Relaxed structures from a DFT study of the reaction O-H* + Si(nPr)(OMe)3 → O-Si(OMe)3* + C3H8 (first ligand exchange) on α-cristobalite SiO2(101) with 4.9 single silanols per nm²

They can include metastable forms and reference structures, such as a clean host or a free molecule. Learned potentials proposed many of the starting structures, and made any amorphous part.

A slab (C6H32O67Si33), relaxed in r2SCAN+rVV10 with the first 40 atoms held:
138
Lattice="12.8567 0 0 -2.0524 12.6918 0 0 0 27.5" pbc="T T F"
H 7.08 2.814 6
H 3.353 5.987 6
H -0.375 9.16 6
H 8.755 12.333 6
H 1.73 0.184 6.474
H 10.859 3.357 6.474
H 7.132 6.53 6.474
H 3.405 9.703 6.474
O 5.86 1.102 7.332
O 2.133 4.275 7.332
O 11.262 7.448 7.332
O 7.535 10.621 7.332
Si 6.589 2.542 7.355
Si 2.862 5.715 7.355
Si -0.866 8.888 7.355
Si 8.264 12.061 7.355
Si 2.254 0.295 7.843
O 9.267 0.518 7.773
Si 11.383 3.467 7.843
O 5.539 3.691 7.773
Si 7.656 6.64 7.843
O 1.812 6.864 7.773
Si 3.929 9.813 7.843
O 10.941 10.037 7.773
O 0 2.816 7.898
O 9.129 5.989 7.898
O 5.402 9.162 7.898
O 1.675 12.335 7.898
Si 5.232 0.017 8.345
O 2.383 1.84 8.29
Si 1.505 3.19 8.345
O 11.512 5.013 8.29
Si 10.634 6.363 8.345
O 7.785 8.186 8.29
Si 6.907 9.536 8.345
O 4.058 11.358 8.29
O 7.806 2.577 8.414
O 4.078 5.75 8.414
O 0.351 8.923 8.414
O 9.481 12.096 8.414
Si 10.774 11.238 8.847
Si 9.107 1.72 8.852
O 10.408 2.678 8.862
Si 5.377 4.89 8.854
O 6.68 5.845 8.864
Si 1.651 8.068 8.856
O 2.955 9.019 8.864
O -0.774 12.186 8.866
O 5.288 0.638 9.831
O 1.532 3.825 9.827
O 10.67 7.006 9.821
O 6.907 10.169 9.831
O 5.179 4.304 10.348
O 10.513 10.66 10.331
O 8.937 1.153 10.352
O 1.458 7.527 10.371
O 0.103 2.129 11.236
O 9.2 5.326 11.202
O 1.763 11.656 11.211
Si 4.62 0.371 11.271
Si 0.879 3.551 11.271
Si 9.986 6.74 11.251
O 5.481 8.503 11.267
Si 6.261 9.926 11.29
O 3.594 1.583 11.578
O -0.142 4.753 11.62
O 8.966 7.939 11.592
O 5.253 11.128 11.663
Si 11.04 10.833 11.847
Si 9.407 1.366 11.888
Si 5.652 4.505 11.886
Si 1.917 7.72 11.913
O -0.347 10.183 11.968
O 10.878 0.753 12.146
O 7.134 3.913 12.119
O 3.387 7.109 12.161
O 9.528 2.935 12.266
O 5.747 6.069 12.262
Si 1.157 10.655 12.329
O -1.671 12.39 12.257
O 5.744 0.365 12.428
Si 12.433 1.093 12.376
O 2.041 3.559 12.395
Si 8.677 4.301 12.353
O 11.142 6.744 12.385
Si 4.945 7.463 12.395
O 2.002 9.272 12.365
O 7.442 9.921 12.397
Si 3.362 2.684 12.742
Si -0.392 5.889 12.745
O 8.346 0.606 12.827
O 4.62 3.698 12.839
O 0.868 6.9 12.844
Si 8.754 9.052 12.751
O 10.029 10.046 12.837
Si 5.055 12.258 12.819
O 1.238 11.475 13.728
O -0.169 1.77 13.839
O 8.89 5.026 13.803
O 5.143 8.106 13.87
H 3.274 0.967 14.147
H 0.749 1.749 14.145
O 3.035 1.906 14.138
H 6.037 8.336 14.149
H 9.787 4.971 14.159
O -0.748 5.188 14.174
H 8.643 7.364 14.212
O 8.469 8.313 14.173
O 4.994 11.643 14.302
H -0.346 4.332 14.357
H 2.459 5.26 14.508
H 0.993 10.94 14.521
H 4.311 11.029 14.604
H 2.799 7.759 14.775
H -0.654 8.417 14.915
H -1.382 9.914 15.532
C 2.395 5.178 15.596
C -0.614 9.162 15.712
O 0.66 9.817 15.709
H 1.789 4.3 15.839
H 0.795 6.589 15.807
C 2.669 7.679 15.857
H 3.405 4.994 15.969
H 2.392 12.397 16.05
C 1.81 6.454 16.19
H 3.687 7.542 16.24
O 3.138 10.458 16.156
Si 2.027 9.293 16.468
H -0.797 8.685 16.676
C 3.008 11.776 16.705
H 4.003 12.212 16.767
H 1.712 6.347 17.276
H 2.554 11.742 17.698
O 1.621 9.254 18.051
H 2.907 7.81 18.838
C 2.529 8.814 19.052
H 3.381 9.497 19.138
H 1.999 8.792 20.003

A slab (C6H32O67Si33), relaxed in r2SCAN+rVV10 with the first 40 atoms held:
138
Lattice="12.8567 0 0 -2.0524 12.6918 0 0 0 27.5" pbc="T T F"
H 7.08 2.814 6
H 3.353 5.987 6
H -0.375 9.16 6
H 8.755 12.333 6
H 1.73 0.184 6.474
H 10.859 3.357 6.474
H 7.132 6.53 6.474
H 3.405 9.703 6.474
O 5.86 1.102 7.332
O 2.133 4.275 7.332
O 11.262 7.448 7.332
O 7.535 10.621 7.332
Si 6.589 2.542 7.355
Si 2.862 5.715 7.355
Si -0.866 8.888 7.355
Si 8.264 12.061 7.355
Si 2.254 0.295 7.843
O 9.267 0.518 7.773
Si 11.383 3.467 7.843
O 5.539 3.691 7.773
Si 7.656 6.64 7.843
O 1.812 6.864 7.773
Si 3.929 9.813 7.843
O 10.941 10.037 7.773
O 0 2.816 7.898
O 9.129 5.989 7.898
O 5.402 9.162 7.898
O 1.675 12.335 7.898
Si 5.232 0.017 8.345
O 2.383 1.84 8.29
Si 1.505 3.19 8.345
O 11.512 5.013 8.29
Si 10.634 6.363 8.345
O 7.785 8.186 8.29
Si 6.907 9.536 8.345
O 4.058 11.358 8.29
O 7.806 2.577 8.414
O 4.078 5.75 8.414
O 0.351 8.923 8.414
O 9.481 12.096 8.414
Si 10.774 11.238 8.846
Si 9.107 1.72 8.852
O 10.408 2.678 8.862
Si 5.377 4.89 8.854
O 6.68 5.846 8.864
Si 1.651 8.068 8.857
O 2.955 9.019 8.864
O -0.774 12.187 8.866
O 5.287 0.639 9.831
O 1.533 3.825 9.827
O 10.67 7.006 9.821
O 6.908 10.169 9.831
O 5.179 4.304 10.349
O 10.514 10.66 10.331
O 8.936 1.153 10.352
O 1.457 7.528 10.372
O 0.102 2.131 11.237
O 9.198 5.327 11.203
O 1.76 11.658 11.211
Si 4.619 0.372 11.27
Si 0.879 3.552 11.271
Si 9.986 6.741 11.251
O 5.479 8.504 11.266
Si 6.26 9.927 11.289
O 3.594 1.585 11.577
O -0.141 4.756 11.62
O 8.965 7.94 11.591
O 5.253 11.13 11.661
Si 11.039 10.834 11.848
Si 9.406 1.367 11.888
Si 5.651 4.506 11.886
Si 1.916 7.722 11.914
O -0.348 10.184 11.972
O 10.877 0.754 12.145
O 7.134 3.914 12.12
O 3.386 7.11 12.161
O 9.527 2.936 12.265
O 5.747 6.071 12.261
Si 1.157 10.656 12.331
O -1.672 12.391 12.256
O 5.743 0.365 12.428
Si 12.432 1.094 12.375
O 2.041 3.56 12.396
Si 8.677 4.302 12.353
O 11.141 6.745 12.385
Si 4.943 7.465 12.394
O 2.002 9.274 12.365
O 7.44 9.922 12.397
Si 3.362 2.685 12.742
Si -0.392 5.891 12.745
O 8.345 0.607 12.826
O 4.619 3.7 12.84
O 0.866 6.903 12.846
Si 8.752 9.053 12.751
O 10.027 10.048 12.837
Si 5.054 12.259 12.818
O 1.239 11.479 13.729
O -0.172 1.769 13.839
O 8.891 5.026 13.804
O 5.14 8.107 13.869
H 3.274 0.967 14.145
H 0.746 1.748 14.147
O 3.037 1.907 14.138
H 6.033 8.342 14.148
H 9.789 4.973 14.157
O -0.749 5.188 14.174
H 8.64 7.364 14.21
O 8.467 8.313 14.172
O 4.993 11.642 14.3
H -0.347 4.332 14.356
H 2.477 5.265 14.522
H 0.994 10.943 14.521
H 4.305 11.032 14.601
H 2.824 7.759 14.794
H -0.661 8.388 14.962
H -1.376 9.921 15.497
C 2.396 5.181 15.609
C -0.619 9.171 15.723
O 0.662 9.81 15.701
H 1.784 4.306 15.841
H 0.799 6.599 15.801
C 2.677 7.681 15.875
H 3.4 4.993 15.997
H 2.391 12.404 16.079
C 1.809 6.459 16.196
O 3.136 10.463 16.154
H 3.689 7.542 16.273
Si 2.027 9.297 16.47
H -0.816 8.744 16.707
C 3.019 11.777 16.715
H 4.016 12.21 16.759
H 1.697 6.352 17.281
H 2.586 11.736 17.717
O 1.613 9.27 18.052
H 2.93 7.85 18.832
C 2.507 8.832 19.065
H 3.328 9.543 19.197
H 1.951 8.76 19.999

A slab (C6H32O67Si33), relaxed in r2SCAN+rVV10 with the first 40 atoms held:
138
Lattice="12.8567 0 0 -2.0524 12.6918 0 0 0 27.5" pbc="T T F"
H 7.08 2.814 6
H 3.353 5.987 6
H -0.375 9.16 6
H 8.755 12.333 6
H 1.73 0.184 6.474
H 10.859 3.357 6.474
H 7.132 6.53 6.474
H 3.405 9.703 6.474
O 5.86 1.102 7.332
O 2.133 4.275 7.332
O 11.262 7.448 7.332
O 7.535 10.621 7.332
Si 6.589 2.542 7.355
Si 2.862 5.715 7.355
Si -0.866 8.888 7.355
Si 8.264 12.061 7.355
Si 2.254 0.295 7.843
O 9.267 0.518 7.773
Si 11.383 3.467 7.843
O 5.539 3.691 7.773
Si 7.656 6.64 7.843
O 1.812 6.864 7.773
Si 3.929 9.813 7.843
O 10.941 10.037 7.773
O 0 2.816 7.898
O 9.129 5.989 7.898
O 5.402 9.162 7.898
O 1.675 12.335 7.898
Si 5.232 0.017 8.345
O 2.383 1.84 8.29
Si 1.505 3.19 8.345
O 11.512 5.013 8.29
Si 10.634 6.363 8.345
O 7.785 8.186 8.29
Si 6.907 9.536 8.345
O 4.058 11.358 8.29
O 7.806 2.577 8.414
O 4.078 5.75 8.414
O 0.351 8.923 8.414
O 9.481 12.096 8.414
Si 10.774 11.238 8.847
Si 9.107 1.72 8.852
O 10.408 2.677 8.862
Si 5.377 4.89 8.854
O 6.68 5.846 8.865
Si 1.651 8.067 8.854
O 2.954 9.02 8.864
O -0.774 12.187 8.866
O 5.283 0.638 9.832
O 1.533 3.823 9.829
O 10.673 7.001 9.824
O 6.907 10.172 9.83
O 5.177 4.307 10.348
O 10.519 10.66 10.332
O 8.935 1.155 10.354
O 1.457 7.509 10.359
O 0.114 2.123 11.238
O 9.204 5.318 11.203
O 1.747 11.673 11.225
Si 4.618 0.379 11.275
Si 0.881 3.549 11.274
Si 9.99 6.733 11.254
O 5.482 8.503 11.262
Si 6.262 9.926 11.289
O 3.601 1.598 11.584
O -0.149 4.745 11.626
O 8.968 7.931 11.592
O 5.254 11.125 11.667
Si 11.047 10.829 11.849
Si 9.409 1.363 11.889
Si 5.657 4.51 11.883
Si 1.925 7.709 11.898
O -0.341 10.178 11.974
O 10.881 0.75 12.138
O 7.136 3.906 12.111
O 3.393 7.089 12.139
O 9.529 2.93 12.275
O 5.764 6.074 12.257
O 2.024 9.266 12.319
Si 1.169 10.641 12.33
O -1.668 12.384 12.263
O 5.747 0.369 12.428
Si 12.435 1.088 12.375
O 2.04 3.567 12.403
Si 8.677 4.296 12.353
O 11.142 6.733 12.392
Si 4.943 7.458 12.382
O 7.446 9.919 12.393
Si 3.365 2.699 12.746
Si -0.384 5.887 12.748
Si 8.755 9.046 12.75
O 8.351 0.599 12.829
O 4.622 3.714 12.842
O 0.87 6.903 12.831
O 10.035 10.037 12.835
Si 5.054 12.258 12.82
O -0.175 1.769 13.839
O 8.878 5.025 13.804
O 1.272 11.412 13.755
O 5.122 8.105 13.859
O 3.041 1.931 14.149
H 3.33 1.009 14.195
H 0.74 1.742 14.151
H 9.769 4.967 14.172
O -0.702 5.194 14.191
H 8.633 7.358 14.208
H 6.012 8.333 14.153
O 8.467 8.308 14.171
H -0.356 4.306 14.334
O 4.984 11.645 14.305
H 1.112 10.803 14.514
H 4.288 11.045 14.604
H -0.983 9.16 14.686
H 1.63 6.491 15.257
H -0.249 7.716 15.413
C -0.4 8.79 15.53
O 0.852 9.483 15.541
H 3.723 7.825 15.597
H 2.913 5.565 15.986
C 2.213 6.386 16.175
O 3.122 10.482 16.229
C 3.02 7.669 16.42
H 2.127 12.312 16.353
H -0.953 8.979 16.454
H 3.89 12.35 16.544
Si 2.1 9.251 16.608
C 2.988 11.791 16.784
H 0.759 5.081 17.123
C 1.299 6.005 17.333
H 3.635 7.557 17.322
H 0.559 6.783 17.538
H 0.133 10.912 17.749
H 2.873 11.742 17.869
O 1.514 9.382 18.125
H 1.872 5.862 18.252
C 0.502 10.277 18.56
H -0.336 9.704 18.964
H 0.899 10.916 19.35

A slab (C6H32O67Si33), relaxed in r2SCAN+rVV10 with the first 40 atoms held:
138
Lattice="12.8567 0 0 -2.0524 12.6918 0 0 0 27.5" pbc="T T F"
H 7.08 2.814 6
H 3.353 5.987 6
H -0.375 9.16 6
H 8.755 12.333 6
H 1.73 0.184 6.474
H 10.859 3.357 6.474
H 7.132 6.53 6.474
H 3.405 9.703 6.474
O 5.86 1.102 7.332
O 2.133 4.275 7.332
O 11.262 7.448 7.332
O 7.535 10.621 7.332
Si 6.589 2.542 7.355
Si 2.862 5.715 7.355
Si -0.866 8.888 7.355
Si 8.264 12.061 7.355
Si 2.254 0.294 7.843
O 9.266 0.518 7.774
Si 11.383 3.467 7.843
O 5.539 3.691 7.774
Si 7.656 6.64 7.843
O 1.812 6.864 7.774
Si 3.929 9.813 7.843
O 10.942 10.037 7.774
O 0 2.816 7.898
O 9.129 5.989 7.898
O 5.402 9.162 7.898
O 1.675 12.335 7.898
Si 5.232 0.017 8.345
O 2.383 1.84 8.29
Si 1.505 3.19 8.345
O 11.512 5.013 8.29
Si 10.634 6.363 8.345
O 7.785 8.186 8.29
Si 6.907 9.536 8.345
O 4.058 11.358 8.29
O 7.806 2.577 8.414
O 4.078 5.75 8.414
O 0.351 8.923 8.414
O 9.48 12.096 8.414
Si 9.101 1.72 8.846
O 10.41 2.668 8.866
Si 5.379 4.893 8.853
O 6.681 5.849 8.863
Si 1.649 8.066 8.858
O 2.955 9.017 8.864
Si 10.775 11.239 8.85
O -0.773 12.187 8.867
O 5.285 0.629 9.836
O 1.547 3.792 9.843
O 10.684 7.007 9.821
O 6.927 10.166 9.831
O 8.859 1.153 10.335
O 10.526 10.678 10.343
O 5.203 4.321 10.352
O 1.445 7.521 10.368
O 9.279 5.268 11.186
O 5.486 8.488 11.244
Si 4.647 0.366 11.29
O 0.143 2.113 11.303
Si 0.933 3.526 11.31
Si 10.025 6.702 11.253
Si 6.275 9.901 11.279
O 1.81 11.639 11.264
O 3.63 1.575 11.617
O -0.092 4.732 11.645
O 8.965 7.866 11.605
O 5.271 11.104 11.652
Si 9.411 1.324 11.842
O 10.873 0.653 11.949
Si 5.699 4.522 11.882
Si 1.928 7.701 11.907
Si 11.044 10.824 11.867
O -0.336 10.187 11.98
O 7.182 3.92 12.098
O 3.401 7.079 12.105
O 9.561 2.878 12.263
Si 8.734 4.261 12.341
O 5.794 6.086 12.276
O -1.701 12.364 12.345
O 5.798 0.366 12.426
Si 12.381 1.066 12.37
O 2.095 3.535 12.432
O 11.178 6.721 12.388
Si 4.942 7.454 12.375
O 2.022 9.252 12.356
O 7.451 9.879 12.394
Si 1.173 10.631 12.359
Si 8.759 8.998 12.741
O 8.399 0.561 12.839
Si 3.434 2.687 12.783
O 4.673 3.726 12.834
Si -0.355 5.867 12.765
O 10.034 9.989 12.822
Si 5.091 12.237 12.803
O 0.893 6.89 12.857
O 12.45 1.782 13.823
O 8.956 4.987 13.79
O 5.09 8.134 13.846
O 1.236 11.395 13.791
H 9.86 4.947 14.133
H 3.412 0.993 14.21
O 3.277 1.95 14.216
O -0.71 5.16 14.191
H 8.651 7.332 14.224
H 5.985 8.239 14.189
O 8.474 8.281 14.178
H 8.493 11.74 14.181
H -0.35 4.277 14.339
O 5.018 11.579 14.279
H 4.485 10.786 14.385
H 0.505 11.172 14.411
H -0.455 8.867 14.495
H 12.239 1.179 14.566
H 10.818 8.96 15.288
O -0.89 10.705 15.291
C 8.626 11.769 15.262
C -0.996 9.272 15.351
O 9.856 12.445 15.571
H 8.628 10.748 15.65
H 7.799 12.325 15.703
H 1.584 1.134 15.838
H -0.555 8.903 16.276
Si -1.684 11.754 16.279
H 1.351 12.212 16.423
C 1.48 0.468 16.703
H 3.824 1.96 16.844
C 2.868 0.056 17.214
H 0.968 1.069 17.467
O 10.696 10.823 17.531
C 3.698 1.251 17.664
H 4.689 0.943 18.003
H 0.712 12.036 18.04
H 9.017 11.853 18.218
H 3.208 1.775 18.489
C 9.89 11.311 18.594
H 9.547 10.458 19.178
H 10.464 11.976 19.246

A slab (H16O64Si32), relaxed in r2SCAN+rVV10 with the first 40 atoms held:
112
Lattice="12.8567 0 0 -2.0524 12.6918 0 0 0 27.5" pbc="T T F"
H 7.08 2.814 6
H 3.353 5.987 6
H -0.375 9.16 6
H 8.755 12.333 6
H 1.73 0.184 6.474
H 10.859 3.357 6.474
H 7.132 6.53 6.474
H 3.405 9.703 6.474
O 5.86 1.102 7.332
O 2.133 4.275 7.332
O 11.262 7.448 7.332
O 7.535 10.621 7.332
Si 6.589 2.542 7.355
Si 2.862 5.715 7.355
Si -0.866 8.888 7.355
Si 8.264 12.061 7.355
Si 2.254 0.294 7.843
O 9.266 0.518 7.774
Si 11.383 3.467 7.843
O 5.539 3.691 7.774
Si 7.656 6.64 7.843
O 1.812 6.864 7.774
Si 3.929 9.813 7.843
O 10.942 10.037 7.774
O 0 2.816 7.898
O 9.129 5.989 7.898
O 5.402 9.162 7.898
O 1.675 12.335 7.898
Si 5.232 0.017 8.345
O 2.383 1.84 8.29
Si 1.505 3.19 8.345
O 11.512 5.013 8.29
Si 10.634 6.363 8.345
O 7.785 8.186 8.29
Si 6.907 9.536 8.345
O 4.058 11.358 8.29
O 7.806 2.577 8.414
O 4.078 5.75 8.414
O 0.351 8.923 8.414
O 9.48 12.096 8.414
Si 10.777 11.239 8.845
Si 9.108 1.72 8.85
O 10.408 2.676 8.863
Si 5.376 4.892 8.857
O 6.68 5.846 8.864
Si 1.647 8.065 8.853
O 2.953 9.018 8.866
O -0.772 12.189 8.865
O 5.274 0.624 9.841
O 1.547 3.839 9.819
O 10.645 7.005 9.825
O 6.936 10.158 9.832
O 8.938 1.138 10.348
O 10.547 10.665 10.334
O 5.178 4.33 10.359
O 1.423 7.511 10.354
O 0.137 2.128 11.208
Si 4.643 0.367 11.3
Si 0.893 3.559 11.261
O 9.214 5.345 11.263
Si 10.002 6.76 11.283
O 5.489 8.502 11.279
Si 6.298 9.905 11.288
O 1.803 11.644 11.294
O 3.62 1.569 11.635
O -0.146 4.739 11.615
O 8.994 7.965 11.648
O 5.278 11.116 11.624
Si 11.085 10.85 11.845
Si 9.448 1.364 11.868
Si 5.674 4.511 11.894
Si 1.933 7.656 11.883
O 3.411 7.035 12.028
O -0.31 10.179 11.982
O 10.918 0.743 12.106
O 7.148 3.888 12.087
O 9.551 2.927 12.238
O -1.606 12.409 12.238
Si 12.47 1.097 12.349
O 5.777 6.067 12.315
O 2.046 9.207 12.349
O 5.805 0.373 12.427
O 2.057 3.571 12.384
Si 8.684 4.286 12.375
O 11.188 6.756 12.381
Si 4.935 7.441 12.379
O 7.457 9.919 12.41
Si 1.204 10.586 12.358
O 8.407 0.585 12.833
Si 3.373 2.709 12.759
O 4.643 3.703 12.847
Si -0.374 5.869 12.756
O 0.913 6.847 12.842
Si 8.8 9.095 12.8
O 10.058 10.108 12.84
Si 5.11 12.249 12.765
O -0.164 1.786 13.811
O 1.32 11.336 13.805
O 8.817 4.919 13.861
O 5.134 8.045 13.872
H 4.964 8.981 14.028
H 0.744 1.767 14.144
O 3.014 1.992 14.179
H 9.707 5.09 14.193
O -0.72 5.157 14.176
O 4.973 11.468 14.189
H 3.392 1.117 14.323
H -0.426 4.247 14.298
O 8.689 8.459 14.279
H 8.004 7.803 14.434
H 1.205 10.8 14.592
H 5.444 11.833 14.94

A slab (C3H24O67Si33), relaxed in r2SCAN+rVV10 with the first 40 atoms held:
127
Lattice="12.8567 0 0 -2.0524 12.6918 0 0 0 27.5" pbc="T T F"
H 7.08 2.814 6
H 3.353 5.987 6
H -0.375 9.16 6
H 8.755 12.333 6
H 1.73 0.184 6.474
H 10.859 3.357 6.474
H 7.132 6.53 6.474
H 3.405 9.703 6.474
O 5.86 1.102 7.332
O 2.133 4.275 7.332
O 11.262 7.448 7.332
O 7.535 10.621 7.332
Si 6.589 2.542 7.355
Si 2.862 5.715 7.355
Si -0.866 8.888 7.355
Si 8.264 12.061 7.355
Si 2.254 0.295 7.843
O 9.267 0.518 7.773
Si 11.383 3.467 7.843
O 5.539 3.691 7.773
Si 7.656 6.64 7.843
O 1.812 6.864 7.773
Si 3.929 9.813 7.843
O 10.941 10.037 7.773
O 0 2.816 7.898
O 9.129 5.989 7.898
O 5.402 9.162 7.898
O 1.675 12.335 7.898
Si 5.232 0.017 8.345
O 2.383 1.84 8.29
Si 1.505 3.19 8.345
O 11.512 5.013 8.29
Si 10.634 6.363 8.345
O 7.785 8.186 8.29
Si 6.907 9.536 8.345
O 4.058 11.358 8.29
O 7.806 2.577 8.414
O 4.078 5.75 8.414
O 0.351 8.923 8.414
O 9.481 12.096 8.414
Si 10.772 11.238 8.845
Si 9.11 1.721 8.851
O 10.408 2.68 8.862
Si 5.378 4.89 8.853
O 6.68 5.847 8.864
Si 1.65 8.065 8.853
O 2.952 9.021 8.865
O -0.773 12.184 8.868
O 5.25 0.625 9.846
O 1.533 3.841 9.816
O 10.681 7.013 9.818
O 6.914 10.171 9.829
O 5.19 4.3 10.345
O 10.495 10.664 10.328
O 8.961 1.154 10.354
O 1.465 7.495 10.357
O 0.166 2.112 11.237
O 9.224 5.329 11.195
Si 4.624 0.379 11.314
Si 0.895 3.559 11.263
Si 10.01 6.743 11.252
O 5.487 8.52 11.278
Si 6.278 9.935 11.291
O 1.765 11.661 11.286
O -0.16 4.731 11.616
O 8.985 7.937 11.596
O 3.615 1.589 11.677
O 5.283 11.144 11.664
Si 11.044 10.818 11.837
Si 9.45 1.375 11.883
Si 5.69 4.513 11.872
Si 1.94 7.671 11.894
O -0.347 10.149 11.91
O 10.922 0.764 12.145
O 7.168 3.906 12.099
O 3.417 7.075 12.133
O 5.804 6.081 12.228
O 9.57 2.944 12.256
Si 8.707 4.302 12.343
O 2.024 9.23 12.326
Si 1.148 10.585 12.319
O -1.642 12.367 12.264
O 5.778 0.361 12.444
Si 12.482 1.085 12.378
O 2.071 3.619 12.365
O 11.165 6.742 12.385
Si 4.965 7.452 12.385
O 7.465 9.933 12.39
Si -0.379 5.869 12.748
O 8.388 0.625 12.827
Si 3.374 2.752 12.783
O 4.662 3.731 12.847
O 0.898 6.859 12.834
Si 8.763 9.049 12.753
O 10.049 10.034 12.845
Si 5.101 12.273 12.823
O -0.106 1.76 13.84
O 8.91 5.022 13.798
O 1.131 11.246 13.791
O 5.149 8.066 13.876
H 0.826 1.801 14.11
O 2.961 2.134 14.221
H 9.807 4.971 14.156
O -0.726 5.163 14.176
H 8.675 7.379 14.235
H 6.052 8.259 14.16
O 8.438 8.312 14.167
H -0.37 4.281 14.326
O 5.067 11.659 14.308
H 3.501 1.425 14.633
H 4.392 11.03 14.608
H 2.238 8.443 15.042
H -1.258 10.825 15.231
Si 1.679 11.323 15.304
O 4.275 0.162 15.464
O 2.94 10.337 15.58
C 2.763 8.937 15.863
H 3.75 8.495 15.959
H -0.985 12.385 16.045
C -0.867 11.301 16.133
O 0.502 10.945 16.341
H 6.115 0.191 16.416
C 5.111 0.594 16.548
H 5.147 1.681 16.517
H 2.195 8.817 16.785
H -1.434 10.953 16.994
H 4.698 0.274 17.507

A slab (C3H24O67Si33), relaxed in r2SCAN+rVV10 with the first 40 atoms held:
127
Lattice="12.8567 0 0 -2.0524 12.6918 0 0 0 27.5" pbc="T T F"
H 7.08 2.814 6
H 3.353 5.987 6
H -0.375 9.16 6
H 8.755 12.333 6
H 1.73 0.184 6.474
H 10.859 3.357 6.474
H 7.132 6.53 6.474
H 3.405 9.703 6.474
O 5.86 1.102 7.332
O 2.133 4.275 7.332
O 11.262 7.448 7.332
O 7.535 10.621 7.332
Si 6.589 2.542 7.355
Si 2.862 5.715 7.355
Si -0.866 8.888 7.355
Si 8.264 12.061 7.355
Si 2.254 0.295 7.843
O 9.267 0.518 7.773
Si 11.383 3.467 7.843
O 5.539 3.691 7.773
Si 7.656 6.64 7.843
O 1.812 6.864 7.773
Si 3.929 9.813 7.843
O 10.941 10.037 7.773
O 0 2.816 7.898
O 9.129 5.989 7.898
O 5.402 9.162 7.898
O 1.675 12.335 7.898
Si 5.232 0.017 8.345
O 2.383 1.84 8.29
Si 1.505 3.19 8.345
O 11.512 5.013 8.29
Si 10.634 6.363 8.345
O 7.785 8.186 8.29
Si 6.907 9.536 8.345
O 4.058 11.358 8.29
O 7.806 2.577 8.414
O 4.078 5.75 8.414
O 0.351 8.923 8.414
O 9.481 12.096 8.414
Si 10.772 11.238 8.845
Si 9.11 1.721 8.851
O 10.408 2.68 8.861
Si 5.378 4.891 8.853
O 6.679 5.847 8.863
Si 1.65 8.065 8.853
O 2.952 9.021 8.865
O -0.773 12.184 8.868
O 5.251 0.624 9.846
O 1.533 3.842 9.815
O 10.68 7.013 9.818
O 6.913 10.172 9.829
O 5.192 4.301 10.346
O 10.497 10.663 10.328
O 8.962 1.15 10.352
O 1.462 7.494 10.355
O 0.166 2.114 11.236
O 9.221 5.333 11.198
Si 4.625 0.379 11.315
Si 0.895 3.56 11.263
Si 10.009 6.745 11.253
O 5.489 8.519 11.28
Si 6.278 9.935 11.292
O 1.767 11.66 11.288
O -0.16 4.732 11.616
O 8.986 7.94 11.598
O 3.615 1.588 11.676
O 5.283 11.144 11.667
Si 11.047 10.819 11.837
Si 9.453 1.375 11.881
Si 5.69 4.513 11.874
Si 1.941 7.669 11.892
O -0.344 10.148 11.91
O 10.925 0.763 12.145
O 7.168 3.905 12.1
O 3.417 7.071 12.126
O 9.573 2.945 12.249
O 5.804 6.081 12.232
Si 8.708 4.301 12.344
O 2.027 9.228 12.322
Si 1.15 10.583 12.32
O -1.637 12.369 12.259
O 5.779 0.362 12.445
Si 12.485 1.085 12.377
O 2.071 3.62 12.364
O 11.166 6.744 12.385
Si 4.964 7.451 12.384
O 7.466 9.934 12.39
Si -0.38 5.871 12.747
O 8.39 0.627 12.825
Si 3.374 2.751 12.783
O 4.662 3.731 12.847
O 0.9 6.859 12.833
Si 8.766 9.052 12.754
O 10.05 10.038 12.844
Si 5.103 12.276 12.824
O -0.102 1.758 13.839
O 8.914 5.014 13.8
O 1.137 11.24 13.794
O 5.135 8.067 13.876
H 0.83 1.805 14.106
O 2.959 2.133 14.219
H 9.813 4.965 14.155
O -0.731 5.168 14.175
H 8.68 7.384 14.239
H 6.033 8.27 14.164
O 8.446 8.317 14.17
H -0.363 4.292 14.335
O 5.073 11.665 14.31
H 3.493 1.42 14.632
H 4.394 11.043 14.617
H 2.488 8.389 15.027
H -1.29 10.638 15.336
Si 1.681 11.31 15.308
O 4.255 0.157 15.476
O 2.956 10.344 15.582
C 2.828 8.947 15.9
H -0.978 12.305 15.875
C -0.863 11.248 16.135
H 3.812 8.585 16.182
O 0.51 10.91 16.345
H 6.079 0.201 16.458
H 5.095 1.682 16.547
C 5.069 0.594 16.573
H 2.124 8.818 16.722
H -1.399 11.051 17.061
H 4.644 0.266 17.524
